Monoclinic RaIrPtSe4O2 from first principles

RaIrPtSe4O2 was derived from RaIrPtO6 (P312; itself a constructed crystal) by replacing 66.7% of the O by Se in an ordered pattern.

Structure relaxed by r2SCAN in the program VASP. Relaxed separately: PBEsol (VASP).

Computing times, on virtual CPUs of a shared Intel Xeon server
Method | k-points | One run
r2SCAN (VASP) | 7×7×6 | 3 min on 8 CPUs
PBEsol (VASP) | 7×7×6 | 2 min on 6 CPUs
mBEEF (VASP) | 7×7×6 | 5.1 min on 4 CPUs
One run is the wall time to compute the 9-atom cell from scratch, at fixed geometry with those k-points, plus any analysis of its bands, orbitals and charges, which differs between methods.

An atom moved by 1.0 Å as the cell relaxed, so its bonds may not be those that it was built with. The density of states is a broadened average over interpolated bands, and can be 20% or more from the value at the Fermi level itself.

data_RaIrPtSe4O2
_symmetry_space_group_name_H-M 'C2'
_symmetry_Int_Tables_number 5
_cell_length_a 5.7
_cell_length_b 10.811
_cell_length_c 6.815
_cell_angle_alpha 90
_cell_angle_beta 100.27
_cell_angle_gamma 90
loop_
_atom_site_label
_atom_site_fract_x
_atom_site_fract_y
_atom_site_fract_z
Se1 0.1281 0.8009 0.2495
Se2 0.1052 0.4835 0.2966
O1 0.1764 0.1835 0.3562
Ir1 0 0.6517 0.5
Pt1 0 0.3158 0.5
Ra1 0 0.0968 0

Formation energy (eV/atom): r2SCAN gives −0.781, PBEsol gives −0.693
Volume per atom (Å³): r2SCAN gives 22.96, PBEsol gives 22.18
Density of states within 0.4 eV of E_F (states/eV per atom): r2SCAN gives 0.66, PBEsol gives 0.68

It has no band gap in r2SCAN, and the states at the Fermi level are mainly Se p and Ir d. The hybrid HSE06 in the program VASP has no result, as it failed a test of convergence.